Relaxed structures from a DFT study of a Si dangling bond (backed by two Si and one O) near the interface of SiO2 on Si(001) (model 3)

They can include metastable forms and reference structures, such as a clean host or a free molecule. Learned potentials proposed many of the starting structures, and made any amorphous part.

A reaction's end (H6O69Si133), relaxed in r2SCAN:
208
Lattice="10.8886 0 0 0 10.8886 0 0.5359 0.1607 30.0152" pbc="T T T"
Si 1.196 1.622 0.168
O 2.84 8.181 0.164
O 8.355 2.696 0.27
Si 4.385 4.111 0.629
Si 1.675 7.093 0.606
Si 9.141 9.084 0.744
Si 3.983 9.271 0.653
H 2.549 0.928 0.791
Si 7.274 1.556 0.775
Si 7.476 7.347 0.779
Si 9.471 3.761 0.872
Si 2.83 5.413 1.863
Si 5.685 2.769 2.037
Si 8.344 5.501 1.993
Si 0.097 8.199 1.958
Si 5.616 8.176 1.968
Si 0.139 2.566 2.125
Si 8.318 10.835 2.099
Si 2.932 10.854 2.062
Si 1.497 4.075 3.314
Si 4.229 6.759 3.277
Si 1.428 9.574 3.348
Si 4.276 1.396 3.363
Si 6.983 4.158 3.404
Si 9.731 6.789 3.389
Si 6.864 9.562 3.42
Si 9.668 1.277 3.486
Si 2.862 8.168 4.633
Si 2.87 2.744 4.698
Si 8.317 2.733 4.743
Si 0.183 5.427 4.737
Si 5.565 5.465 4.736
Si 8.297 8.166 4.703
Si 5.567 0.037 4.79
Si 0.141 10.86 4.826
Si 1.518 1.377 6.095
Si 6.949 1.397 6.121
Si 4.221 4.093 6.09
Si 9.693 4.075 6.096
Si 1.533 6.818 6.067
Si 6.942 6.821 6.089
Si 4.186 9.521 6.07
Si 9.642 9.497 6.122
Si 8.31 5.438 7.432
Si 0.144 8.145 7.442
Si 5.569 8.184 7.442
Si 2.85 10.886 7.448
Si 0.15 2.717 7.467
Si 5.58 2.747 7.461
Si 2.874 5.461 7.454
Si 8.303 10.899 7.467
Si 4.211 1.374 8.79
Si 9.668 1.363 8.84
Si 1.514 4.084 8.811
Si 6.955 4.095 8.819
Si 4.23 6.821 8.831
Si 9.677 6.784 8.798
Si 1.482 9.525 8.808
Si 6.918 9.55 8.815
Si 8.294 8.151 10.123
Si 2.879 2.728 10.174
Si 8.299 2.732 10.199
Si 11.032 5.424 10.163
Si 5.604 5.455 10.182
Si 2.848 8.185 10.182
Si 5.552 10.931 10.163
Si 11.027 10.877 10.188
Si 1.524 1.356 11.527
Si 4.251 4.089 11.543
Si 1.506 6.772 11.522
Si 6.968 6.815 11.541
Si 9.628 9.495 11.497
Si 4.195 9.588 11.531
Si 6.883 1.398 11.551
Si 9.682 4.089 11.555
Si 10.962 8.086 12.834
Si 5.584 8.222 12.824
Si 8.217 10.842 12.815
Si 11.063 2.708 12.871
Si 2.911 5.45 12.897
Si 8.327 5.454 12.929
Si 5.568 2.774 12.992
Si 2.855 10.925 12.957
Si 9.598 1.312 14.077
Si 1.431 9.434 14.132
Si 1.566 4.057 14.238
Si 4.282 6.892 14.212
Si 9.667 6.793 14.34
Si 6.891 9.525 14.264
Si 4.207 1.412 14.389
Si 6.972 4.159 14.353
Si 10.886 10.751 15.392
Si 8.379 2.675 15.543
Si 2.811 8.174 15.526
Si 11.104 5.391 15.601
Si 5.766 5.76 15.659
Si 8.267 8.196 15.652
Si 5.584 10.903 15.685
Si 3.05 2.975 15.768
O 1.072 0.889 16.09
Si 10.114 3.646 16.794
Si 7.267 1.151 16.939
Si 4.219 4.633 16.876
Si 1.79 6.564 16.904
Si 3.999 9.631 16.89
Si 9.408 9.76 16.918
Si 0.825 2.004 17.24
O 2.341 2.603 17.259
Si 6.915 7.131 17.261
O 3.015 5.612 17.438
O 8.35 10.909 17.449
H 3.092 10.562 17.619
O 6.748 1.993 18.239
O 5.014 4.008 18.152
H 9.716 4.022 18.163
O 1.071 7.208 18.217
O 9.991 8.997 18.25
Si 5.374 8.534 18.38
O 11.192 1.194 18.542
Si 6.309 3.406 18.895
O 7.556 4.452 18.912
O 9.554 6.438 18.965
Si 10.614 7.675 18.968
Si 7.977 6.02 19.14
O 5.982 9.819 19.23
O 4.768 7.512 19.526
Si 10.906 1.224 20.129
O 5.84 3.129 20.4
O 9.315 1.163 20.486
O 11.035 8.116 20.466
O 4.654 0.793 20.739
O 0.651 2.596 20.665
O 7.7 6.312 20.73
Si 5.637 10.402 20.709
O 0.689 10.767 20.751
O 3.241 2.957 20.999
Si 4.549 7.67 21.13
Si 4.703 2.338 21.227
O 1.578 4.961 21.382
Si 10.924 9.432 21.403
O 7.023 10.883 21.36
O 3.021 7.264 21.468
O 4.897 9.207 21.527
Si 8.58 0.245 21.616
Si 1.767 3.342 21.554
O 9.342 9.705 21.651
O 5.502 6.694 21.987
Si 6.991 6.106 22.18
Si 2.314 6.071 22.3
O 6.947 4.55 22.648
O 5.183 2.506 22.767
O 0.778 9.17 22.805
O 8.72 0.972 23.043
O 1.506 2.828 23.06
O 3.461 5.252 23.099
O 1.322 6.685 23.41
O 7.707 6.952 23.365
Si 6.168 3.488 23.605
H 1.94 3.257 23.806
Si 0.657 8.049 23.96
O 10.012 7.738 24.268
Si 8.069 1.205 24.493
O 7.175 2.553 24.453
Si 3.887 5.121 24.643
O 5.292 4.337 24.672
Si 8.574 7.206 24.707
O 7.178 10.791 24.92
O 2.686 4.238 25.294
O 4.033 6.572 25.325
O 1.367 8.575 25.294
O 9.306 1.446 25.502
O 8.716 5.802 25.52
O 7.943 8.352 25.674
O 5.428 8.82 25.728
Si 6.874 9.547 25.924
H 2.815 10.576 25.858
O 0.747 2.673 26.17
Si 4.537 7.648 26.428
Si 2.138 9.412 26.44
Si 10.138 2.225 26.636
Si 2.025 3.56 26.606
O 9.349 3.602 26.996
Si 8.976 5.185 26.997
O 3.247 8.387 27.075
O 3.151 2.611 27.26
O 5.324 4.127 27.432
O 6.921 10.173 27.426
O 5.397 6.813 27.531
O 1.639 4.755 27.613
O 1.077 9.933 27.55
O 10.203 6.024 27.677
O 10.303 1.15 27.844
O 5.366 1.432 27.783
O 7.617 5.372 27.846
Si 4.56 2.813 28.016
Si 6.031 5.433 28.106
Si 6.165 0.22 28.51
Si 0.586 5.526 28.562
Si 10.986 10.739 28.552
O 9.901 9.704 29.175
O 1.397 6.725 29.286
O 5.126 10.181 29.343
H 7.704 7.282 29.365
O 7.248 0.918 29.48
O 4.343 3.138 29.594
O 10.891 4.48 29.634
O 5.764 5.348 29.711
O 0.897 0.379 29.86

A reaction's end (H6O69Si133), relaxed in r2SCAN:
208
Lattice="10.8886 0 0 0 10.8886 0 0.5359 0.1607 30.0152" pbc="T T T"
O 2.815 8.191 0.148
O 8.322 2.704 0.241
Si 4.401 4.106 0.631
Si 1.66 7.1 0.602
Si 3.935 9.314 0.622
Si 1.289 1.285 0.713
Si 9.143 9.099 0.743
Si 7.251 1.562 0.769
Si 9.436 3.775 0.827
Si 7.454 7.378 0.765
Si 2.821 5.41 1.845
Si 5.58 8.209 1.94
Si 2.835 0.034 1.967
Si 8.327 5.519 1.965
Si 0.094 8.207 1.967
Si 5.678 2.771 2.053
Si 8.302 10.845 2.094
Si 0.047 2.618 2.172
Si 4.23 1.386 3.327
Si 1.491 4.087 3.32
Si 4.223 6.763 3.26
Si 1.459 9.568 3.344
Si 6.986 4.165 3.397
Si 9.717 6.79 3.375
Si 6.843 9.566 3.408
Si 9.632 1.267 3.516
Si 2.855 8.154 4.635
Si 2.858 2.739 4.692
Si 0.165 5.434 4.736
Si 5.56 5.47 4.721
Si 8.282 8.168 4.69
Si 5.535 0.042 4.765
Si 8.295 2.739 4.758
Si 0.147 10.848 4.814
Si 1.505 1.377 6.091
Si 6.917 1.394 6.111
Si 4.211 4.096 6.076
Si 9.683 4.077 6.099
Si 1.522 6.816 6.066
Si 6.931 6.824 6.082
Si 4.176 9.519 6.063
Si 9.632 9.497 6.11
Si 8.299 5.444 7.429
Si 2.864 5.459 7.448
Si 0.132 8.146 7.437
Si 5.561 8.187 7.437
Si 2.84 10.886 7.441
Si 0.141 2.717 7.466
Si 5.564 2.75 7.456
Si 8.287 10.9 7.452
Si 4.2 1.374 8.786
Si 9.653 1.362 8.831
Si 1.507 4.083 8.808
Si 6.944 4.097 8.813
Si 4.221 6.821 8.824
Si 9.668 6.786 8.796
Si 1.472 9.526 8.802
Si 6.911 9.551 8.809
Si 8.287 8.154 10.12
Si 2.871 2.728 10.171
Si 8.289 2.733 10.193
Si 11.025 5.425 10.159
Si 5.595 5.457 10.177
Si 2.84 8.186 10.176
Si 5.545 10.932 10.157
Si 11.016 10.878 10.18
Si 1.515 1.356 11.521
Si 6.876 1.399 11.548
Si 4.244 4.09 11.54
Si 9.676 4.089 11.55
Si 1.499 6.774 11.519
Si 6.962 6.816 11.536
Si 9.622 9.496 11.495
Si 4.189 9.589 11.526
Si 10.957 8.088 12.833
Si 5.579 8.224 12.819
Si 8.212 10.844 12.812
Si 11.057 2.71 12.867
Si 2.906 5.452 12.894
Si 8.321 5.455 12.925
Si 5.563 2.776 12.99
Si 2.849 10.926 12.952
Si 9.595 1.313 14.074
Si 1.428 9.435 14.131
Si 1.562 4.057 14.234
Si 4.279 6.893 14.209
Si 6.968 4.161 14.35
Si 9.663 6.793 14.336
Si 6.886 9.527 14.26
Si 4.202 1.412 14.386
Si 10.883 10.752 15.391
Si 8.377 2.677 15.54
Si 2.813 8.177 15.525
Si 11.101 5.392 15.599
Si 8.264 8.197 15.648
Si 5.763 5.761 15.657
Si 5.581 10.905 15.682
Si 3.047 2.976 15.764
O 1.067 0.888 16.094
Si 10.111 3.646 16.792
Si 7.264 1.152 16.934
Si 4.217 4.632 16.875
Si 1.789 6.566 16.898
Si 4 9.633 16.894
Si 9.404 9.761 16.916
Si 0.823 2.005 17.243
O 2.338 2.605 17.256
Si 6.912 7.134 17.259
O 3.013 5.612 17.435
O 8.347 10.91 17.446
H 3.091 10.565 17.619
O 6.746 1.995 18.235
O 5.009 4.01 18.154
H 9.711 4.022 18.16
O 1.073 7.214 18.209
O 9.989 8.999 18.248
Si 5.377 8.538 18.387
O 11.196 1.202 18.55
Si 6.307 3.406 18.893
O 7.553 4.455 18.909
O 9.557 6.436 18.951
Si 10.615 7.676 18.961
Si 7.981 6.022 19.132
O 5.99 9.817 19.244
O 4.768 7.513 19.53
Si 10.917 1.219 20.139
O 5.845 3.125 20.4
O 9.327 1.157 20.501
O 11.039 8.109 20.461
O 0.666 2.587 20.683
O 7.715 6.318 20.722
Si 5.654 10.394 20.727
O 4.67 0.785 20.762
O 0.7 10.757 20.75
O 3.256 2.948 21.023
Si 4.56 7.66 21.137
Si 4.72 2.333 21.241
O 1.589 4.951 21.405
Si 10.936 9.421 21.403
O 7.039 10.877 21.38
O 3.034 7.253 21.483
O 4.917 9.194 21.541
Si 8.598 0.237 21.632
Si 1.781 3.332 21.574
O 9.356 9.696 21.659
O 5.514 6.673 21.98
Si 7.01 6.102 22.172
Si 2.332 6.06 22.32
O 6.986 4.543 22.636
O 5.216 2.506 22.777
O 0.795 9.154 22.801
O 8.754 0.959 23.061
O 1.52 2.815 23.08
O 3.479 5.235 23.112
O 1.35 6.679 23.437
O 7.714 6.953 23.359
Si 6.209 3.489 23.604
H 1.976 3.229 23.821
Si 0.67 8.044 23.966
O 10.023 7.723 24.261
Si 8.096 1.198 24.509
O 7.217 2.557 24.455
O 5.343 4.352 24.667
Si 3.924 5.111 24.65
Si 8.582 7.202 24.702
O 7.188 10.792 24.92
O 2.749 4.199 25.312
O 4.046 6.565 25.329
O 1.357 8.589 25.305
O 9.322 1.418 25.54
O 8.716 5.798 25.516
O 7.956 8.352 25.667
O 5.439 8.82 25.722
H 2.828 10.578 25.848
Si 6.886 9.544 25.92
O 0.76 2.683 26.162
Si 4.546 7.651 26.425
Si 2.147 9.423 26.442
Si 2.04 3.558 26.614
Si 10.161 2.226 26.652
O 9.358 3.6 26.991
Si 8.972 5.179 26.991
O 3.254 8.39 27.067
O 3.125 2.605 27.334
O 5.298 4.141 27.42
O 6.936 10.168 27.422
O 5.407 6.823 27.531
O 1.64 4.775 27.591
O 1.104 9.957 27.562
O 5.382 1.434 27.733
O 10.19 6.022 27.683
O 7.61 5.353 27.838
O 10.362 1.188 27.888
Si 4.576 2.807 28.012
Si 6.026 5.435 28.101
Si 6.157 0.218 28.488
Si 0.581 5.523 28.553
Si 11.029 10.761 28.58
O 9.918 9.736 29.18
O 1.376 6.724 29.287
H 7.703 7.302 29.347
O 5.098 10.181 29.295
O 7.215 0.916 29.483
O 4.422 3.098 29.6
O 10.909 4.444 29.608
H 2.343 2.382 29.729
O 5.763 5.35 29.706
O 0.958 0.328 29.896

A reaction's end (H6O69Si133), relaxed in r2SCAN:
208
Lattice="10.8886 0 0 0 10.8886 0 0.5359 0.1607 30.0152" pbc="T T T"
Si 1.693 1.073 0.118
O 2.828 8.193 0.171
O 8.345 2.707 0.267
Si 4.364 4.144 0.64
Si 1.662 7.111 0.615
Si 9.123 9.086 0.737
Si 3.941 9.309 0.688
Si 7.257 1.568 0.768
H 0.9 2.34 0.817
Si 9.429 3.808 0.846
Si 7.44 7.371 0.776
Si 2.833 5.451 1.883
Si 2.791 0.02 1.991
Si 5.654 2.765 2.026
Si 8.309 5.527 1.984
Si 0.082 8.207 1.965
Si 5.593 8.206 1.975
Si 8.307 10.842 2.084
Si 0.08 2.713 2.201
Si 4.225 1.368 3.312
Si 4.244 6.77 3.299
Si 1.532 4.125 3.364
Si 6.977 4.142 3.386
Si 9.72 6.788 3.382
Si 1.46 9.54 3.361
Si 6.863 9.57 3.425
Si 9.701 1.237 3.465
Si 2.884 2.731 4.701
Si 8.34 2.728 4.714
Si 5.578 5.454 4.737
Si 2.863 8.15 4.659
Si 8.296 8.167 4.704
Si 5.543 0.048 4.764
Si 0.173 5.449 4.76
Si 0.169 10.831 4.824
Si 1.519 1.374 6.095
Si 6.951 1.392 6.091
Si 4.228 4.087 6.091
Si 9.692 4.07 6.095
Si 1.538 6.817 6.093
Si 6.945 6.819 6.09
Si 4.189 9.524 6.07
Si 9.645 9.495 6.121
Si 8.312 5.437 7.433
Si 5.57 8.183 7.441
Si 2.854 10.887 7.449
Si 0.151 2.713 7.466
Si 5.596 2.744 7.452
Si 2.877 5.448 7.462
Si 0.146 8.15 7.452
Si 8.299 10.897 7.457
Si 4.223 1.373 8.785
Si 9.665 1.359 8.835
Si 1.517 4.074 8.815
Si 6.96 4.093 8.82
Si 4.233 6.818 8.831
Si 9.681 6.781 8.8
Si 1.487 9.528 8.813
Si 6.922 9.547 8.812
Si 8.297 8.149 10.123
Si 2.887 2.722 10.174
Si 8.302 2.729 10.2
Si 11.037 5.42 10.164
Si 5.607 5.453 10.182
Si 2.852 8.183 10.183
Si 5.557 10.927 10.162
Si 11.028 10.877 10.188
Si 1.529 1.353 11.527
Si 4.255 4.087 11.544
Si 1.51 6.769 11.524
Si 6.972 6.813 11.541
Si 9.632 9.492 11.497
Si 4.2 9.585 11.532
Si 6.886 1.395 11.552
Si 9.687 4.086 11.556
Si 10.967 8.084 12.835
Si 5.588 8.219 12.825
Si 8.221 10.839 12.814
Si 11.07 2.707 12.872
Si 2.916 5.448 12.9
Si 8.331 5.451 12.929
Si 5.572 2.772 12.993
Si 2.859 10.922 12.958
Si 9.603 1.31 14.074
Si 1.438 9.429 14.134
Si 1.572 4.054 14.241
Si 4.287 6.889 14.215
Si 9.672 6.791 14.339
Si 6.895 9.523 14.264
Si 4.21 1.41 14.391
Si 6.976 4.157 14.353
Si 10.891 10.748 15.389
Si 8.385 2.673 15.541
Si 2.819 8.172 15.532
Si 11.11 5.391 15.602
Si 5.771 5.757 15.663
Si 8.272 8.193 15.651
Si 5.589 10.902 15.685
Si 3.054 2.971 15.773
O 1.076 0.887 16.086
Si 10.118 3.645 16.791
Si 7.273 1.149 16.936
Si 4.224 4.628 16.881
Si 1.796 6.561 16.906
Si 4.007 9.632 16.897
Si 9.413 9.758 16.915
Si 0.824 2 17.238
O 2.341 2.597 17.264
Si 6.92 7.13 17.264
O 3.02 5.608 17.442
O 8.355 10.906 17.447
H 3.098 10.565 17.621
O 6.756 1.992 18.236
O 5.019 4.006 18.159
H 9.72 4.02 18.161
O 1.076 7.205 18.219
O 9.996 8.993 18.245
Si 5.388 8.538 18.387
O 11.176 1.185 18.531
Si 6.318 3.403 18.896
O 7.563 4.451 18.912
O 9.558 6.435 18.967
Si 10.617 7.673 18.965
Si 7.981 6.019 19.144
O 6.004 9.819 19.239
O 4.785 7.516 19.534
Si 10.909 1.227 20.122
O 5.857 3.124 20.403
O 9.323 1.182 20.507
O 11.034 8.118 20.463
O 0.672 2.6 20.633
O 4.662 0.791 20.734
O 7.705 6.306 20.736
Si 5.654 10.407 20.715
O 0.69 10.769 20.744
O 3.258 2.956 20.995
Si 4.563 7.676 21.138
Si 4.717 2.335 21.227
O 1.603 4.966 21.336
Si 10.921 9.436 21.396
O 7.03 10.906 21.373
Si 1.78 3.349 21.528
O 3.031 7.28 21.469
O 4.917 9.212 21.535
Si 8.588 0.259 21.632
O 9.34 9.713 21.645
O 5.511 6.698 21.998
Si 7 6.107 22.189
Si 2.314 6.075 22.275
O 6.949 4.551 22.661
O 5.193 2.498 22.768
O 0.768 9.17 22.799
O 1.497 2.85 23.035
O 8.737 0.968 23.07
O 3.456 5.263 23.089
O 1.282 6.666 23.36
O 7.722 6.951 23.372
Si 6.168 3.485 23.612
H 1.925 3.278 23.784
Si 0.655 8.035 23.939
O 10.015 7.752 24.299
Si 8.066 1.202 24.514
O 7.178 2.555 24.463
Si 3.877 5.123 24.633
O 5.277 4.33 24.67
Si 8.574 7.211 24.724
O 7.164 10.789 24.918
O 1.424 8.534 25.248
O 2.664 4.245 25.269
O 4.024 6.568 25.327
O 8.717 5.806 25.537
O 9.282 1.426 25.555
O 7.929 8.356 25.685
O 5.414 8.817 25.722
Si 6.855 9.55 25.927
H 2.8 10.573 25.867
O 0.728 2.681 26.156
Si 4.527 7.645 26.429
Si 2.13 9.39 26.418
Si 2.005 3.573 26.584
Si 10.136 2.221 26.665
O 9.348 3.601 27.021
Si 8.967 5.184 27.013
O 3.239 8.385 27.082
O 3.129 2.633 27.247
O 5.311 4.131 27.447
O 6.883 10.191 27.422
O 5.393 6.816 27.53
O 1.004 9.879 27.477
O 1.62 4.77 27.591
O 10.185 6.029 27.706
O 5.328 1.452 27.836
O 10.351 1.163 27.887
O 7.606 5.367 27.857
Si 4.518 2.834 28.037
Si 6.02 5.437 28.115
Si 6.142 0.228 28.526
Si 10.982 10.694 28.535
Si 0.584 5.529 28.564
O 9.857 9.706 29.162
O 1.398 6.721 29.293
H 7.681 7.296 29.361
O 5.125 10.181 29.37
O 7.251 0.92 29.472
O 4.257 3.216 29.598
O 10.915 4.46 29.632
O 5.758 5.366 29.722
O 0.979 0.184 29.842

A reaction's end (H6O69Si133), relaxed in HSE06:
208
Lattice="10.8886 0 0 0 10.8886 0 0.5359 0.1607 30.0152" pbc="T T T"
O 2.823 8.183 0.179
O 8.32 2.705 0.276
Si 4.41 4.113 0.644
Si 1.669 7.092 0.627
Si 3.94 9.305 0.65
Si 1.296 1.275 0.731
Si 7.251 1.56 0.791
Si 7.468 7.376 0.802
Si 9.155 9.101 0.767
Si 9.436 3.771 0.856
Si 2.834 5.411 1.87
Si 2.831 0.02 1.99
Si 8.331 5.514 1.997
Si 0.1 8.2 1.987
Si 5.587 8.205 1.965
Si 5.676 2.768 2.068
Si 8.305 10.842 2.114
Si 0.053 2.61 2.188
Si 4.229 1.381 3.34
Si 1.497 4.082 3.333
Si 4.23 6.761 3.282
Si 6.984 4.159 3.415
Si 9.723 6.787 3.395
Si 1.46 9.559 3.367
Si 6.847 9.564 3.425
Si 9.636 1.264 3.532
Si 2.861 2.734 4.703
Si 0.172 5.428 4.748
Si 5.563 5.465 4.737
Si 2.859 8.148 4.65
Si 8.285 8.164 4.701
Si 5.536 0.04 4.775
Si 8.296 2.734 4.769
Si 0.148 10.843 4.828
Si 1.507 1.373 6.099
Si 6.919 1.391 6.118
Si 4.212 4.091 6.085
Si 9.685 4.073 6.105
Si 1.526 6.811 6.076
Si 6.934 6.821 6.091
Si 4.179 9.516 6.071
Si 9.633 9.492 6.119
Si 8.302 5.439 7.431
Si 0.133 8.141 7.439
Si 5.562 8.184 7.441
Si 2.842 10.882 7.445
Si 0.141 2.714 7.469
Si 5.566 2.746 7.459
Si 2.866 5.454 7.454
Si 8.288 10.896 7.456
Si 4.202 1.371 8.784
Si 9.652 1.359 8.83
Si 1.507 4.08 8.808
Si 6.946 4.093 8.811
Si 4.221 6.819 8.824
Si 9.669 6.782 8.794
Si 1.473 9.522 8.799
Si 6.912 9.549 8.809
Si 8.288 8.15 10.114
Si 2.872 2.725 10.164
Si 8.288 2.729 10.188
Si 11.026 5.423 10.154
Si 5.597 5.454 10.17
Si 2.838 8.183 10.171
Si 5.546 10.93 10.153
Si 11.016 10.874 10.173
Si 1.515 1.352 11.508
Si 6.875 1.397 11.542
Si 4.244 4.087 11.528
Si 9.673 4.088 11.537
Si 1.498 6.772 11.513
Si 6.96 6.814 11.524
Si 9.622 9.493 11.484
Si 4.186 9.587 11.515
Si 11.056 2.707 12.845
Si 10.956 8.089 12.822
Si 5.575 8.22 12.802
Si 8.213 10.838 12.799
Si 2.908 5.449 12.879
Si 8.318 5.453 12.907
Si 2.847 10.924 12.938
Si 5.559 2.773 12.977
Si 9.598 1.312 14.051
Si 1.428 9.438 14.118
Si 1.558 4.053 14.208
Si 4.278 6.891 14.192
Si 6.88 9.521 14.241
Si 6.963 4.162 14.329
Si 9.654 6.793 14.316
Si 4.196 1.409 14.369
Si 10.874 10.75 15.372
Si 8.374 2.675 15.504
Si 2.814 8.174 15.506
Si 11.099 5.391 15.561
Si 5.759 5.76 15.639
Si 8.243 8.184 15.629
Si 3.033 2.972 15.741
Si 5.578 10.901 15.659
O 1.044 0.869 16.112
Si 10.103 3.651 16.749
Si 4.207 4.627 16.846
Si 7.262 1.154 16.901
Si 1.783 6.56 16.868
Si 4.004 9.629 16.875
Si 9.386 9.752 16.879
Si 0.808 2.014 17.23
O 2.323 2.606 17.227
Si 6.901 7.127 17.252
O 3.004 5.607 17.401
O 8.339 10.908 17.406
H 3.093 10.562 17.592
O 5.009 4.009 18.119
H 9.689 4.046 18.107
O 6.746 2.006 18.193
O 1.055 7.201 18.173
O 9.981 8.988 18.2
Si 5.37 8.537 18.38
O 11.178 1.256 18.559
Si 6.299 3.405 18.865
O 7.543 4.454 18.898
O 9.546 6.441 18.942
Si 10.607 7.677 18.928
Si 7.976 6.016 19.126
O 5.978 9.816 19.234
O 4.766 7.519 19.527
Si 10.907 1.244 20.145
O 5.825 3.116 20.365
O 11.041 8.132 20.417
O 9.321 1.179 20.517
O 0.656 2.599 20.711
O 7.717 6.303 20.718
Si 5.648 10.395 20.715
O 0.69 10.773 20.73
O 4.663 0.782 20.751
O 3.247 2.944 21.024
Si 4.566 7.665 21.133
Si 4.713 2.33 21.223
O 1.594 4.953 21.43
Si 10.929 9.432 21.369
O 7.035 10.877 21.36
O 3.047 7.247 21.483
O 4.913 9.2 21.534
Si 8.59 0.235 21.625
Si 1.782 3.335 21.592
O 9.35 9.698 21.62
O 5.533 6.695 21.978
Si 7.019 6.104 22.171
Si 2.337 6.07 22.331
O 6.969 4.549 22.637
O 5.219 2.504 22.751
O 0.779 9.161 22.768
O 8.742 0.921 23.069
O 1.534 2.813 23.095
O 3.478 5.251 23.132
O 1.352 6.705 23.433
O 7.741 6.939 23.357
Si 6.2 3.482 23.592
H 1.974 3.235 23.837
Si 0.67 8.072 23.951
O 10.031 7.748 24.27
O 7.213 2.549 24.431
Si 8.091 1.195 24.511
O 5.325 4.319 24.666
Si 3.923 5.104 24.665
Si 8.594 7.213 24.704
O 7.182 10.802 24.951
O 2.738 4.211 25.329
O 4.072 6.553 25.345
O 1.37 8.642 25.27
O 9.32 1.44 25.529
O 8.743 5.819 25.531
O 7.95 8.361 25.658
O 5.44 8.817 25.751
Si 6.883 9.547 25.939
H 2.846 10.598 25.888
O 0.764 2.68 26.181
Si 4.544 7.645 26.441
Si 2.148 9.434 26.441
Si 2.039 3.561 26.631
Si 10.158 2.228 26.652
O 9.364 3.607 26.993
Si 8.982 5.187 27.001
O 3.238 8.379 27.055
O 3.135 2.617 27.344
O 5.318 4.135 27.437
O 6.927 10.168 27.443
O 1.632 4.763 27.617
O 5.393 6.817 27.555
O 1.092 9.948 27.558
O 10.196 6.017 27.711
O 5.375 1.432 27.772
O 7.613 5.369 27.833
O 10.348 1.173 27.874
Si 4.581 2.813 28.03
Si 6.032 5.435 28.114
Si 6.158 0.217 28.515
Si 0.583 5.515 28.581
Si 11.028 10.76 28.58
O 9.931 9.738 29.207
O 1.387 6.705 29.319
O 5.11 10.179 29.332
H 7.721 7.289 29.386
O 7.217 0.915 29.506
O 4.414 3.121 29.612
O 10.904 4.447 29.64
O 5.781 5.346 29.719
H 2.385 2.379 29.775
O 0.969 0.347 29.877
